Relaxed structures from a DFT study of interstitial H near the interface of SiO2 on the polar faces of 4H-SiC

They can include metastable forms and reference structures, such as a clean host or a free molecule. Learned potentials proposed many of the starting structures, and made any amorphous part.

A periodic cell (C91H9O63Si120, charge -1), relaxed in r2SCAN:
283
Lattice="11.0972 0 0 -0.4268 11.089 0 -0.8096 0.6209 25.9901" pbc="T T T"
C 4.055 4.631 0.497
C 4.927 1.63 0.644
C 3.165 7.619 0.621
C 7.956 1.035 0.731
C 0.967 5.295 0.722
C 6.153 6.858 0.693
C 8.27 9.023 0.692
C 10.846 0.106 0.756
C 1.881 2.377 0.752
C 10.009 3.046 0.779
C 7.028 3.884 0.77
C 9.179 6.061 0.805
C 0.178 8.284 0.794
C 5.299 9.811 0.775
C 2.314 10.554 0.75
Si 3.62 2.894 1.231
Si 2.749 5.848 1.168
Si 6.592 2.17 1.345
Si 5.733 5.124 1.289
Si 7.849 7.316 1.345
Si 4.872 8.08 1.328
Si 1.891 8.813 1.338
Si 7.028 10.316 1.268
Si 1.455 0.656 1.374
Si 0.601 3.573 1.38
Si 8.733 4.312 1.385
Si -0.23 6.58 1.429
Si 9.978 9.494 1.371
Si 4.029 11.037 1.358
Si 9.628 1.359 1.491
C 2.746 5.838 3.119
C 6.59 2.146 3.229
C 3.615 2.894 3.156
C 5.723 5.106 3.187
C 7.871 7.314 3.225
C 4.873 8.067 3.21
C 1.901 8.8 3.224
C 7.029 10.307 3.185
C 4.03 11.031 3.235
C 1.464 0.663 3.252
C 9.598 1.383 3.323
C 0.614 3.604 3.256
C 8.731 4.351 3.255
C -0.226 6.567 3.281
C 9.995 9.516 3.25
Si 5.305 3.382 3.841
Si 2.336 4.121 3.82
Si 4.444 6.336 3.822
Si 1.492 7.068 3.849
Si 6.587 8.566 3.835
Si 6.166 0.424 3.86
Si 3.18 1.174 3.855
Si 0.206 1.89 3.918
Si 8.294 2.627 3.889
Si 10.44 4.839 3.889
Si 7.434 5.59 3.852
Si 9.577 7.8 3.886
Si 3.602 9.302 3.864
Si 0.614 10.021 3.877
Si 8.722 10.746 3.896
C 6.166 0.413 5.749
C 5.308 3.377 5.738
C 2.338 4.122 5.729
C 7.438 5.592 5.739
C 4.449 6.339 5.723
C 1.488 7.07 5.741
C 6.586 8.561 5.731
C 3.18 1.169 5.754
C 0.197 1.893 5.789
C 8.293 2.627 5.766
C 10.438 4.846 5.764
C 9.58 7.804 5.765
C 3.603 9.3 5.756
C 0.617 10.025 5.768
C 8.72 10.751 5.773
Si 1.477 0.664 6.405
Si 9.575 1.391 6.39
Si 6.581 2.134 6.383
Si 3.608 2.889 6.391
Si 0.635 3.625 6.383
Si 8.722 4.357 6.376
Si 5.726 5.107 6.363
Si 2.757 5.841 6.384
Si -0.221 6.575 6.374
Si 7.859 7.323 6.367
Si 4.881 8.063 6.375
Si 1.903 8.796 6.393
Si 10.007 9.528 6.402
Si 7.011 10.273 6.398
Si 4.033 11.023 6.395
C 8.725 4.356 8.247
C 5.723 5.11 8.239
C -0.217 6.581 8.245
C 7.857 7.329 8.237
C 1.475 0.668 8.287
C 9.574 1.388 8.257
C 6.577 2.125 8.26
C 3.608 2.886 8.284
C 0.638 3.628 8.255
C 2.754 5.843 8.275
C 4.884 8.061 8.266
C 1.903 8.798 8.278
C 10.008 9.534 8.281
C 7.011 10.277 8.283
C 4.031 11.021 8.287
Si 6.985 3.857 8.849
Si 9.158 6.112 8.834
Si 7.87 0.915 8.923
Si 1.902 2.398 8.93
Si 10.033 3.105 8.858
Si 4.031 4.612 8.923
Si 1.048 5.345 8.917
Si 6.159 6.825 8.903
Si 3.184 7.567 8.923
Si 0.194 8.3 8.909
Si 8.293 9.043 8.911
Si 5.305 9.783 8.931
Si 2.328 10.525 8.927
Si -0.664 11.265 8.921
Si 4.878 1.653 8.955
C 10.042 3.094 10.713
C 6.976 3.847 10.694
C 9.158 6.118 10.678
C 7.875 0.917 10.822
C 1.893 2.409 10.821
C 4.032 4.62 10.815
C 1.045 5.344 10.821
C 6.16 6.82 10.797
C 3.187 7.573 10.822
C 0.191 8.295 10.794
C 8.295 9.04 10.799
C 5.307 9.785 10.827
C 2.325 10.529 10.81
C -0.663 11.274 10.81
C 4.87 1.659 10.877
Si 8.722 4.353 11.114
Si 5.758 5.076 11.438
Si -0.263 6.561 11.408
Si 7.875 7.294 11.404
Si 1.894 8.806 11.431
Si 10.011 9.543 11.41
Si 1.481 0.683 11.451
Si 9.583 1.421 11.463
Si 6.605 2.162 11.471
Si 3.576 2.923 11.505
Si 0.595 3.62 11.466
Si 2.76 5.849 11.462
Si 4.899 8.06 11.475
Si 7.019 10.276 11.451
Si 4.019 11.002 11.502
C 8.729 4.341 12.834
C 1.514 0.693 13.305
C 5.79 5.026 13.315
C -0.291 6.536 13.306
C 7.895 7.259 13.296
C 1.875 8.806 13.302
C 10.02 9.556 13.276
C 7.025 10.268 13.327
C 9.588 1.446 13.432
C 6.651 2.159 13.376
C 3.506 2.989 13.395
C 0.542 3.634 13.416
C 2.77 5.88 13.362
C 4.915 8.048 13.409
C 4.03 10.968 13.408
Si 7.6 5.414 13.814
Si 8.353 2.872 13.879
Si 10.179 4.794 13.863
Si 4.556 6.28 13.93
Si 1.415 7.086 13.902
Si 9.589 7.812 13.859
Si 0.625 10.067 13.896
Si 8.726 10.771 13.936
Si 6.169 0.429 13.994
Si 0.233 1.869 13.996
Si 2.227 4.214 14.017
Si 6.658 8.522 13.966
Si 3.558 9.221 14.033
Si 3.288 1.228 14.066
Si 5.279 3.243 14.098
H 4.799 1.837 14.861
C 8.716 4.399 15.155
H 1.25 7.158 15.349
O 9.534 7.938 15.495
O 4.757 6.226 15.576
O 6.982 8.546 15.605
O 0.639 10.198 15.552
O 8.737 10.507 15.574
O 5.789 11.323 15.615
O 2.898 1.034 15.664
O 0.374 1.655 15.67
O 5.623 3.741 15.666
O 2.002 4.489 15.654
O 3.323 8.952 15.659
Si 8.475 8.998 16.136
Si 1.472 0.539 16.236
H 8.697 4.435 16.241
Si 5.2 5.003 16.553
Si 6.246 0.691 17.144
H 10.381 1.745 17.091
Si 2.399 5.144 17.086
O 2.413 6.764 17.113
Si 3.073 8.252 17.11
O 7.447 1.757 17.32
O 3.886 4.613 17.425
O 4.892 1.425 17.689
O 6.252 5.4 17.717
O 8.717 8.944 17.714
O 4.533 8.173 17.797
O 1.154 11.502 17.846
O 10.014 1.55 17.968
O 6.079 10.399 17.97
O 2.1 9.123 18.077
O 1.501 4.574 18.316
Si 8.592 2.151 18.382
O 8.688 3.774 18.516
O 8.928 6.473 18.719
Si 5.553 9.044 18.681
Si 1.458 10.331 18.942
Si 8.364 7.978 18.953
Si 4.576 2.198 19.081
O 6.755 8.049 19.106
O 3.017 2.601 19.253
O 5.521 3.461 19.349
Si 5.874 5.037 19.284
Si 8.685 5.065 19.493
Si 1.899 3.695 19.629
O 0.054 9.989 19.661
O 8.155 1.457 19.783
H 4.809 5.873 19.831
O 4.79 9.504 20.021
O 4.987 1.141 20.232
O 0.551 2.983 20.188
O 7.222 5.207 20.176
O 2.477 10.699 20.175
O 9.033 8.574 20.288
O 9.808 4.848 20.631
Si 4.036 10.769 20.659
Si 10.078 9.678 20.822
O 2.442 4.646 20.863
Si 8.669 1.165 21.276
Si -0.5 3.588 21.277
O 9.239 10.973 21.316
O 9.544 2.46 21.727
O 1.052 6.697 21.742
O -0.243 9.02 22.087
O 7.35 0.945 22.216
Si 1.658 5.244 22.156
O 4.496 10.711 22.217
O 0.42 4.213 22.483
Si 0.193 7.628 22.752
Si 5.618 11.535 23.062
O 9.967 6.781 23.195
O 2.535 5.514 23.493
O 5.231 1.58 23.848
O 1.141 7.903 24.043
O 8.829 4.454 24.095
O 4.094 3.697 24.22
O 9.768 2.031 24.315
O 5.078 5.984 24.307
O 3.933 8.176 24.264
O 6.675 8.239 24.276
O 2.379 10.106 24.328
O 8.701 10.377 24.328
O 6.15 10.641 24.287
O -0.004 11.233 24.328
O 2.623 1.573 24.36
Si 9.59 5.869 24.467
Si 3.672 5.176 24.601
Si 4.071 2.203 24.753
Si 5.318 7.508 24.817
Si 2.437 8.552 24.763
Si 7.309 9.669 24.829
Si 1.496 11.312 24.9
Si 9.629 11.623 24.883
Si 8.797 3.117 25.044
O 7.448 2.132 25.322
O -0.094 5.657 25.281
O 8.549 6.759 25.346
H 0.99 3.01 25.647
H 6.25 4.491 25.665
H -0.65 8.858 25.689
H 4.458 10.444 25.672

A periodic cell (C91H9O63Si120, charge -1), relaxed in r2SCAN:
283
Lattice="11.0972 0 0 -0.4268 11.089 0 -0.8096 0.6209 25.9901" pbc="T T T"
C 4.053 4.613 0.502
C 4.924 1.613 0.641
C 3.162 7.602 0.622
C 7.953 1.019 0.73
C 0.964 5.279 0.723
C 6.15 6.84 0.694
C 8.267 9.005 0.693
C 10.843 0.089 0.756
C 1.878 2.36 0.752
C 10.006 3.03 0.779
C 7.025 3.868 0.771
C 9.176 6.045 0.808
C 0.175 8.266 0.796
C 5.296 9.793 0.776
C 2.31 10.538 0.752
Si 3.618 2.876 1.231
Si 2.746 5.831 1.17
Si 6.589 2.153 1.344
Si 5.731 5.107 1.292
Si 7.846 7.299 1.347
Si 4.87 8.062 1.329
Si 1.887 8.795 1.338
Si 7.025 10.299 1.267
Si 1.451 0.639 1.374
Si 0.598 3.557 1.38
Si 8.73 4.295 1.387
Si -0.233 6.562 1.432
Si 9.974 9.476 1.372
Si 4.026 11.02 1.357
Si 9.625 1.343 1.49
C 2.743 5.82 3.123
C 6.587 2.129 3.229
C 3.612 2.877 3.157
C 5.722 5.089 3.19
C 7.869 7.295 3.227
C 4.872 8.048 3.211
C 1.898 8.781 3.224
C 7.027 10.289 3.186
C 4.028 11.013 3.233
C 1.461 0.646 3.251
C 9.594 1.366 3.322
C 0.611 3.587 3.256
C 8.728 4.334 3.257
C -0.229 6.548 3.283
C 9.992 9.498 3.252
Si 5.302 3.364 3.842
Si 2.332 4.103 3.822
Si 4.442 6.317 3.825
Si 6.586 8.546 3.836
Si 6.164 0.408 3.858
Si 3.178 1.156 3.852
Si 0.203 1.873 3.918
Si 8.291 2.611 3.89
Si 10.437 4.821 3.893
Si 7.431 5.571 3.856
Si 1.488 7.048 3.852
Si 9.574 7.78 3.887
Si 3.6 9.283 3.861
Si 0.612 10.004 3.875
Si 8.719 10.73 3.895
C 6.164 0.397 5.748
C 5.305 3.359 5.74
C 2.333 4.102 5.731
C 7.436 5.571 5.745
C 4.448 6.317 5.727
C 1.484 7.048 5.747
C 6.586 8.539 5.733
C 3.179 1.151 5.75
C 0.194 1.875 5.788
C 8.29 2.611 5.768
C 10.434 4.825 5.769
C 9.578 7.782 5.765
C 3.603 9.279 5.75
C 0.617 10.007 5.764
C 8.718 10.736 5.772
Si 1.477 0.648 6.4
Si 9.573 1.378 6.393
Si 6.579 2.12 6.385
Si 3.604 2.872 6.388
Si 0.628 3.605 6.391
Si 8.72 4.338 6.385
Si 5.725 5.085 6.372
Si 2.756 5.82 6.388
Si -0.228 6.552 6.384
Si 7.862 7.3 6.375
Si 4.879 8.042 6.373
Si 1.902 8.775 6.387
Si 10.004 9.509 6.392
Si 7.009 10.255 6.392
Si 4.031 11.003 6.386
C 7.862 7.303 8.25
C 1.477 0.652 8.28
C 9.573 1.378 8.261
C 6.574 2.114 8.265
C 3.603 2.868 8.281
C 0.63 3.606 8.266
C 8.723 4.335 8.257
C 5.727 5.086 8.253
C 2.755 5.818 8.28
C -0.227 6.555 8.259
C 4.881 8.04 8.261
C 1.903 8.775 8.269
C 10.006 9.514 8.263
C 7.007 10.257 8.273
C 4.028 10.998 8.274
Si 7.866 0.894 8.911
Si 4.869 1.63 8.934
Si 1.899 2.384 8.934
Si 10.022 3.099 8.887
Si 7 3.843 8.876
Si 4.034 4.588 8.932
Si 1.048 5.322 8.924
Si 9.151 6.072 8.875
Si 6.158 6.808 8.902
Si 3.183 7.544 8.92
Si 0.191 8.281 8.896
Si 8.294 9.026 8.898
Si 5.302 9.761 8.919
Si 2.325 10.502 8.912
Si -0.665 11.242 8.896
C 6.994 3.831 10.735
C 9.148 6.067 10.738
C 7.868 0.896 10.803
C 4.857 1.624 10.844
C 1.894 2.397 10.837
C 10.03 3.088 10.755
C 4.044 4.591 10.835
C 1.051 5.32 10.82
C 6.16 6.811 10.789
C 3.187 7.547 10.821
C 0.19 8.28 10.77
C 8.295 9.031 10.776
C 5.3 9.761 10.818
C 2.319 10.503 10.794
C -0.662 11.245 10.768
Si 8.719 4.313 11.295
Si 1.464 0.656 11.407
Si 9.593 1.38 11.425
Si 6.578 2.126 11.432
Si 5.779 5.081 11.438
Si -0.249 6.55 11.402
Si 7.873 7.296 11.4
Si 1.887 8.779 11.418
Si 10.012 9.52 11.391
Si 7.014 10.258 11.431
Si 3.593 2.882 11.506
Si 0.589 3.614 11.5
Si 2.761 5.821 11.467
Si 4.896 8.038 11.474
Si 4.009 10.975 11.475
C 8.706 4.238 13.068
C 10.015 9.521 13.249
C 1.468 0.661 13.26
C 9.605 1.363 13.328
C 6.562 2.108 13.317
C 5.833 5.084 13.313
C -0.251 6.543 13.254
C 7.883 7.307 13.253
C 1.875 8.784 13.29
C 7.006 10.267 13.315
C 0.55 3.629 13.45
C 2.782 5.84 13.367
C 4.91 8.039 13.415
C 3.997 10.951 13.398
C 3.588 2.903 13.462
Si 6.14 0.398 13.946
Si 8.304 2.621 13.871
Si 4.553 6.276 13.936
Si 1.418 7.06 13.881
Si 9.591 7.762 13.871
Si 0.602 10.024 13.878
Si 8.735 10.739 13.89
Si 3.151 1.133 13.957
Si 0.203 1.863 13.973
Si 5.365 3.4 13.956
Si 2.242 4.172 14.048
Si 10.178 4.898 13.999
Si 7.71 5.53 13.959
Si 6.662 8.523 13.951
Si 3.543 9.195 14.03
H 8.325 2.614 15.336
C 8.961 5.351 15.3
H 1.254 7.126 15.331
O 9.606 8.085 15.481
O 0.666 10.193 15.528
O 8.704 10.578 15.54
O 6.039 0.447 15.57
O 2.933 1.023 15.591
O 0.389 1.628 15.64
O 5.518 3.591 15.599
O 4.767 6.143 15.574
O 7.005 8.575 15.588
O 2.014 4.451 15.672
O 3.315 8.927 15.655
Si 8.492 9.065 16.119
Si 1.505 0.533 16.207
H 9.081 5.859 16.243
Si 5.195 4.886 16.518
H 10.32 1.73 17.033
Si 6.167 0.745 17.136
Si 2.409 5.108 17.101
O 2.429 6.726 17.108
Si 3.059 8.224 17.107
O 7.357 1.793 17.389
O 3.889 4.542 17.423
O 4.815 1.433 17.738
O 6.269 5.27 17.662
O 8.732 8.998 17.699
O 4.516 8.154 17.795
O 1.203 11.495 17.814
O 9.961 1.519 17.908
O 6.024 10.397 17.85
O 2.073 9.089 18.065
O 1.506 4.566 18.336
Si 8.573 2.161 18.378
O 8.714 3.775 18.528
Si 5.553 9.054 18.625
O 8.943 6.505 18.71
Si 8.376 8.012 18.923
Si 1.468 10.321 18.924
O 6.764 8.067 19.035
Si 4.538 2.202 19.14
Si 5.868 5.025 19.247
O 2.976 2.58 19.315
O 5.476 3.467 19.416
Si 8.686 5.087 19.471
Si 1.869 3.692 19.66
H 4.816 5.914 19.73
O 0.059 10.02 19.653
O 8.171 1.45 19.785
O 4.841 9.532 19.985
O 7.212 5.232 20.132
O 0.505 3 20.203
O 2.499 10.666 20.154
O 4.975 1.147 20.281
O 9.019 8.62 20.267
O 9.784 4.885 20.641
Si 4.052 10.754 20.658
Si 10.08 9.703 20.813
O 2.421 4.642 20.889
Si 8.667 1.174 21.284
Si -0.541 3.617 21.29
O 9.265 11.003 21.334
O 9.502 2.493 21.744
O 1.048 6.701 21.753
O -0.248 9.02 22.071
O 7.346 0.926 22.216
Si 1.638 5.246 22.177
O 4.507 10.663 22.216
O 0.387 4.229 22.498
Si 0.181 7.634 22.752
Si 5.614 11.511 23.059
O 9.957 6.786 23.201
O 2.518 5.505 23.514
O 5.214 1.555 23.835
O 1.127 7.911 24.046
O 8.828 4.443 24.097
O 4.088 3.682 24.218
O 9.764 2.014 24.317
O 5.072 5.968 24.308
O 3.926 8.158 24.264
O 6.668 8.226 24.275
O 2.386 10.098 24.332
O 8.699 10.357 24.329
O 6.15 10.631 24.295
O -0.007 11.213 24.329
O 2.612 1.563 24.363
Si 9.586 5.861 24.467
Si 3.667 5.16 24.607
Si 4.065 2.186 24.748
Si 5.312 7.491 24.818
Si 2.432 8.541 24.764
Si 7.305 9.652 24.831
Si 1.492 11.298 24.901
Si 9.626 11.605 24.883
Si 8.794 3.104 25.042
O 7.441 2.121 25.32
O -0.098 5.648 25.281
O 8.542 6.745 25.349
H 0.987 2.994 25.647
H 6.248 4.477 25.667
H -0.654 8.839 25.691
H 4.456 10.425 25.673

A periodic cell (C91H9O63Si120, charge -1), relaxed in r2SCAN:
283
Lattice="11.0972 0 0 -0.4268 11.089 0 -0.8096 0.6209 25.9901" pbc="T T T"
C 4.061 4.631 0.497
C 4.931 1.631 0.643
C 3.173 7.622 0.62
C 7.962 1.037 0.727
C 1.886 2.379 0.749
C 0.972 5.297 0.719
C 6.158 6.859 0.691
C 8.275 9.024 0.69
C 2.318 10.557 0.748
C 10.851 0.108 0.756
C 10.013 3.049 0.779
C 7.034 3.886 0.767
C 9.184 6.063 0.807
C 0.184 8.286 0.791
C 5.303 9.813 0.774
Si 3.626 2.895 1.227
Si 2.755 5.85 1.162
Si 6.596 2.172 1.338
Si 5.738 5.126 1.285
Si 7.854 7.318 1.342
Si 4.879 8.082 1.324
Si 1.897 8.815 1.333
Si 7.034 10.317 1.261
Si 1.46 0.658 1.37
Si 0.606 3.576 1.375
Si 8.738 4.315 1.383
Si -0.224 6.582 1.425
Si 9.983 9.496 1.367
Si 4.033 11.039 1.354
Si 9.633 1.362 1.487
C 2.752 5.842 3.116
C 1.47 0.667 3.249
C 6.596 2.15 3.224
C 3.621 2.897 3.153
C 5.73 5.11 3.184
C 7.877 7.318 3.223
C 4.88 8.07 3.207
C 1.907 8.804 3.22
C 10.001 9.519 3.247
C 7.036 10.311 3.18
C 4.036 11.034 3.231
C 9.604 1.387 3.32
C 0.621 3.608 3.252
C 8.737 4.355 3.253
C -0.219 6.571 3.277
Si 3.187 1.178 3.849
Si 5.311 3.386 3.835
Si 2.342 4.125 3.815
Si 7.439 5.594 3.847
Si 4.45 6.34 3.816
Si 1.499 7.071 3.843
Si 6.593 8.57 3.829
Si 6.173 0.428 3.853
Si 0.212 1.895 3.913
Si 8.3 2.632 3.882
Si 10.447 4.843 3.883
Si 9.584 7.803 3.88
Si 3.608 9.306 3.857
Si 0.621 10.025 3.871
Si 8.728 10.749 3.89
C 6.173 0.419 5.743
C 3.188 1.175 5.749
C 5.315 3.382 5.733
C 2.346 4.127 5.724
C 7.443 5.597 5.735
C 4.456 6.344 5.719
C 1.496 7.075 5.737
C 6.592 8.567 5.726
C 3.61 9.305 5.749
C 0.204 1.899 5.784
C 8.299 2.634 5.759
C 10.445 4.851 5.759
C 9.587 7.808 5.759
C 0.625 10.031 5.763
C 8.727 10.756 5.768
Si 1.486 0.671 6.397
Si 9.582 1.398 6.38
Si 6.588 2.14 6.373
Si 3.616 2.895 6.382
Si 0.643 3.632 6.377
Si 8.729 4.364 6.367
Si 5.732 5.113 6.357
Si 2.765 5.846 6.38
Si -0.213 6.58 6.367
Si 7.867 7.329 6.358
Si 4.887 8.069 6.367
Si 1.911 8.8 6.385
Si 10.014 9.533 6.393
Si 7.018 10.28 6.39
Si 4.04 11.028 6.386
C 9.581 1.399 8.246
C 8.733 4.365 8.238
C 5.729 5.117 8.236
C -0.209 6.587 8.238
C 7.865 7.338 8.229
C 1.485 0.676 8.281
C 6.584 2.134 8.252
C 3.617 2.891 8.278
C 0.649 3.636 8.251
C 2.762 5.847 8.275
C 4.89 8.069 8.258
C 1.912 8.802 8.27
C 10.016 9.54 8.271
C 7.017 10.286 8.276
C 4.039 11.026 8.278
Si 10.042 3.116 8.846
Si 6.996 3.865 8.837
Si 9.167 6.122 8.828
Si 7.878 0.924 8.912
Si 4.886 1.657 8.939
Si 1.913 2.408 8.923
Si 4.037 4.615 8.92
Si 1.054 5.355 8.917
Si 6.167 6.837 8.889
Si 3.193 7.571 8.918
Si 0.203 8.305 8.9
Si 8.3 9.053 8.901
Si 5.314 9.789 8.923
Si 2.336 10.528 8.915
Si -0.659 11.274 8.901
C 10.054 3.11 10.7
C 6.988 3.859 10.684
C 9.166 6.132 10.671
C 7.883 0.932 10.813
C 1.911 2.419 10.824
C 4.04 4.617 10.824
C 1.051 5.357 10.826
C 6.169 6.837 10.778
C 3.198 7.574 10.819
C 0.202 8.301 10.781
C 8.3 9.054 10.786
C 5.315 9.79 10.822
C 2.332 10.53 10.798
C -0.662 11.286 10.781
C 4.884 1.656 10.863
Si 8.737 4.369 11.107
Si 1.475 0.682 11.408
Si 9.594 1.44 11.444
Si 5.775 5.104 11.397
Si -0.262 6.579 11.422
Si 7.884 7.31 11.396
Si 1.902 8.804 11.426
Si 10.022 9.551 11.387
Si 7.029 10.289 11.448
Si 6.612 2.171 11.45
Si 3.605 2.908 11.504
Si 0.604 3.633 11.46
Si 2.766 5.853 11.467
Si 4.907 8.065 11.476
Si 4.027 11.001 11.485
C 8.743 4.358 12.829
C 10.031 9.574 13.227
C 1.483 0.685 13.259
C 5.818 5.09 13.274
C -0.302 6.565 13.328
C 7.896 7.281 13.271
C 1.887 8.802 13.298
C 7.035 10.294 13.326
C 9.595 1.476 13.39
C 6.627 2.186 13.374
C 0.566 3.637 13.407
C 2.783 5.867 13.372
C 4.925 8.058 13.406
C 4.026 10.981 13.403
C 3.588 2.925 13.461
Si 7.642 5.461 13.805
Si 8.366 2.889 13.874
Si 10.196 4.815 13.863
Si 4.56 6.306 13.942
Si 1.411 7.086 13.913
Si 9.558 7.872 13.906
Si 0.615 10.047 13.88
Si 8.763 10.795 13.911
Si 6.182 0.434 13.965
Si 3.168 1.148 13.964
Si 0.227 1.879 13.986
Si 5.357 3.419 13.962
Si 2.247 4.199 14.044
Si 6.678 8.539 13.994
Si 3.568 9.209 14.048
C 8.722 4.411 15.154
H 1.265 7.164 15.36
O 9.411 8.104 15.475
O 0.704 10.206 15.521
O 8.885 10.636 15.506
O 6.033 0.484 15.574
O 2.956 1.033 15.594
O 0.43 1.655 15.646
O 5.526 3.624 15.592
O 4.785 6.142 15.575
O 6.951 8.595 15.59
O 1.979 4.459 15.662
O 3.358 8.903 15.668
Si 1.529 0.538 16.218
H 8.703 4.449 16.241
Si 8.394 9.249 16.345
Si 5.175 4.887 16.544
H 10.284 1.645 17.022
Si 6.082 0.804 17.141
Si 2.38 5.099 17.104
O 2.424 6.71 17.099
Si 3.086 8.198 17.125
H 7.553 10.099 17.212
O 7.38 1.736 17.382
O 3.858 4.529 17.416
O 4.809 1.692 17.65
O 6.243 5.215 17.707
O 9.235 8.745 17.721
O 1.225 11.477 17.82
O 9.983 1.529 17.934
O 4.519 8.073 17.859
O 5.541 10.499 17.937
O 2.071 9.063 18.045
O 1.483 4.54 18.332
Si 8.565 2.097 18.41
O 8.653 3.712 18.617
Si 5.548 9.046 18.64
O 8.916 6.396 18.776
Si 8.527 7.971 18.905
O 6.907 8.211 18.876
Si 1.48 10.287 18.923
Si 4.499 2.224 19.142
O 2.924 2.533 19.347
Si 5.818 5.035 19.304
O 5.355 3.512 19.557
Si 8.628 5.027 19.565
Si 1.836 3.67 19.665
H 4.801 5.996 19.721
O 0.084 10.021 19.683
O 8.168 1.363 19.799
O 4.921 9.401 20.098
O 2.55 10.591 20.127
O 5.006 1.068 20.15
O 0.467 2.996 20.208
O 7.151 5.208 20.207
O 9.081 8.518 20.331
Si 4.103 10.69 20.622
O 9.713 4.829 20.746
Si -0.992 9.655 20.829
O 2.402 4.621 20.885
Si 8.672 1.108 21.298
Si -0.557 3.573 21.335
O 9.253 10.932 21.354
O 9.515 2.416 21.768
O 1.041 6.672 21.759
O -0.19 9.028 22.099
O 7.347 0.906 22.231
Si 1.631 5.218 22.181
O 4.489 10.708 22.204
O 0.394 4.19 22.525
Si 0.204 7.627 22.76
Si 5.607 11.511 23.062
O 9.965 6.8 23.207
O 2.524 5.49 23.509
O 5.228 1.56 23.853
O 8.828 4.459 24.096
O 1.156 7.887 24.055
O 4.118 3.694 24.225
O 9.784 2.041 24.329
O 5.076 5.986 24.304
O 3.943 8.185 24.264
O 6.688 8.231 24.276
O 2.381 10.107 24.326
O 8.696 10.388 24.329
O 6.135 10.623 24.298
O -0.003 11.231 24.33
O 2.621 1.579 24.362
Si 9.591 5.874 24.465
Si 3.677 5.169 24.601
Si 4.075 2.199 24.75
Si 5.325 7.508 24.812
Si 2.446 8.554 24.761
Si 7.31 9.666 24.826
Si 1.498 11.314 24.895
Si 9.632 11.627 24.883
Si 8.801 3.123 25.042
O 7.454 2.133 25.318
O -0.094 5.652 25.281
O 8.552 6.761 25.35
H 0.994 3.012 25.644
H 6.256 4.496 25.662
H -0.645 8.86 25.685
H 4.462 10.445 25.672
